Relaxed surfaces of MoAl2O6 (P42/mnm)

Miller indices refer to the conventional cell with roughly a = 4.5 Å, c = 8.6 Å. A slab's termination, or an adsorbate's site, needn't be the most stable one. Unless it was free, the lattice is the bulk crystal's, which may come from another functional.

A (110) slab (16 Al, 8 Mo and 48 O atoms), relaxed in PBEsol:
72
Lattice="6.3531 0 0 0 8.568 0 0 0 27.9789" pbc="T T F"
O 0 0 7.163
O 3.177 2.785 8.024
O 3.177 5.783 8.024
Mo 0 0 8.85
O 1.192 4.284 9.044
Mo 3.177 4.284 8.968
O 5.161 4.284 9.044
O 1.267 1.461 9.112
O 5.086 1.461 9.112
O 1.267 7.107 9.112
O 5.086 7.107 9.112
Al 0 2.876 9.394
Al 0 5.692 9.394
Al 3.177 1.552 9.454
Al 3.177 7.016 9.454
O 3.177 0 10.32
O 3.177 2.965 10.531
O 3.177 5.603 10.531
O 0 0 11.089
O 0 2.926 11.185
O 0 5.642 11.185
Al 0 1.375 12.238
Al 0 7.193 12.238
O 1.926 1.407 12.363
O 4.427 1.407 12.363
Al 3.177 2.884 12.351
Al 3.177 5.684 12.351
O 1.926 7.161 12.363
O 4.427 7.161 12.363
Mo 3.177 0 12.503
O 1.93 4.284 12.546
O 4.423 4.284 12.546
Mo 0 4.284 12.615
O 0 0 13.627
O 0 2.749 13.634
O 0 5.819 13.634
O 3.177 2.749 14.345
O 3.177 5.819 14.345
O 3.177 0 14.352
O 1.246 4.284 15.433
Mo 3.177 4.284 15.364
O 5.107 4.284 15.433
Mo 0 0 15.475
O 1.25 1.407 15.616
O 5.103 1.407 15.616
Al 0 2.884 15.628
Al 0 5.684 15.628
O 1.25 7.161 15.616
O 5.103 7.161 15.616
Al 3.177 1.375 15.74
Al 3.177 7.193 15.74
O 3.177 2.926 16.794
O 3.177 5.642 16.794
O 3.177 0 16.89
O 0 2.965 17.448
O 0 5.603 17.448
O 0 0 17.658
Al 0 1.552 18.525
Al 0 7.016 18.525
Al 3.177 2.876 18.584
Al 3.177 5.692 18.584
O 1.91 1.461 18.867
O 4.444 1.461 18.867
O 1.985 4.284 18.935
O 4.369 4.284 18.935
O 1.91 7.107 18.867
O 4.444 7.107 18.867
Mo 0 4.284 19.01
Mo 3.177 0 19.129
O 0 2.785 19.955
O 0 5.783 19.955
O 3.177 0 20.816

A (211) slab (24 Al, 12 Mo and 72 O atoms), relaxed in PBEsol:
108
Lattice="9.6743 0 0 4.1721 9.1378 0 0 0 27.9336" pbc="T T F"
O 12.664 8.317 7.142
O 3.685 4.097 7.642
O 10.199 7.885 8.099
O 4.39 1.561 8.26
O 6.52 3.122 8.295
Mo 11.939 8.029 8.632
Al 5.364 0.233 8.819
Mo 4.839 3.285 8.782
Al 2.453 4.671 8.843
O 3.091 6.314 8.921
O 7.071 0.743 9.028
O 10.421 4.706 9.202
O 5.47 5.137 9.534
O 1.813 0.716 9.706
O 13.521 8.519 9.741
Al 4.607 6.749 9.926
Al 7.233 2.295 9.952
O 3.198 3.59 10.001
O 7.971 3.914 10.233
O 8.644 8.712 10.193
O 6.346 7.263 10.275
O 5.566 2.478 10.545
Al 6.98 5.502 10.526
Al 9.85 0.881 10.691
O 11.091 7.506 10.759
O 10.411 2.676 10.925
Mo 9.732 4.469 10.924
O 8.742 6.081 10.946
Mo 6.924 9.025 10.948
O 8.218 1.404 11.194
O 3.994 6.34 11.549
Al 9.497 7.791 11.606
O 3.374 1.549 11.687
Al 2.562 3.239 11.664
O 11.349 4.955 11.712
O 1.099 0.054 11.993
O 6.433 5.194 12.206
Al 11.963 6.766 12.166
O 5.927 0.399 12.296
Al 5.052 2.139 12.283
O 4.165 3.777 12.51
O 7.775 8.101 12.469
O 9.049 4.069 12.781
O 12.568 8.418 12.921
O 6.727 2.667 13.034
Mo 7.551 0.955 13.074
O 10.296 6.967 13.103
Mo 4.764 5.496 13.174
O 1.842 2.898 13.403
Al 7.422 4.351 13.648
O 9.257 1.504 13.695
O 5.429 7.216 13.655
Al 4.614 8.917 13.74
O 3.084 5.898 13.779
O 4.505 1.68 14.154
O 8.005 6.074 14.239
Al 7.146 7.799 14.194
O 2.16 0.362 14.279
Al 9.84 3.227 14.286
O 5.746 4.68 14.53
O 6.966 0.611 14.83
Mo 2.824 2.083 14.759
O 10.535 4.912 14.899
Mo 9.712 6.623 14.859
O 8.867 8.298 15.013
O 8.213 3.509 15.153
O 3.424 3.801 15.423
O 3.985 8.614 15.465
O 11.335 7.18 15.638
O 1.156 2.384 15.727
Al 2.537 5.439 15.65
Al 5.3 0.812 15.768
O 6.489 7.524 15.94
O 5.914 2.623 16.221
O 4.214 6.029 16.247
Al 5.026 4.34 16.27
Al 11.938 8.925 16.327
O 3.595 1.238 16.384
O 9.044 6.174 16.74
O 8.52 1.497 16.988
Mo 7.531 3.109 17.009
O 6.852 4.902 17.009
Mo 4.836 7.691 16.985
O 6.172 0.072 17.175
Al 7.413 6.697 17.243
Al 10.283 2.076 17.408
O 11.696 5.1 17.388
O 1.242 0.315 17.659
O 9.292 3.665 17.7
O 12.79 8.004 17.741
O 4.39 3.988 17.932
Al 2.981 0.829 18.008
Al 10.029 5.283 17.981
O 5.775 6.862 18.228
O 7.914 8.197 18.193
O 2.118 2.441 18.4
O 6.842 2.872 18.732
O 10.191 6.835 18.905
O 4.498 1.264 19.012
Al 5.135 2.907 19.091
Al 11.898 7.345 19.115
Mo 2.749 4.293 19.152
Mo 9.496 8.687 19.301
O 10.742 4.456 19.638
O 3.199 6.017 19.674
O 11.236 8.831 19.835
O 3.904 3.482 20.292
O 8.771 8.399 20.791
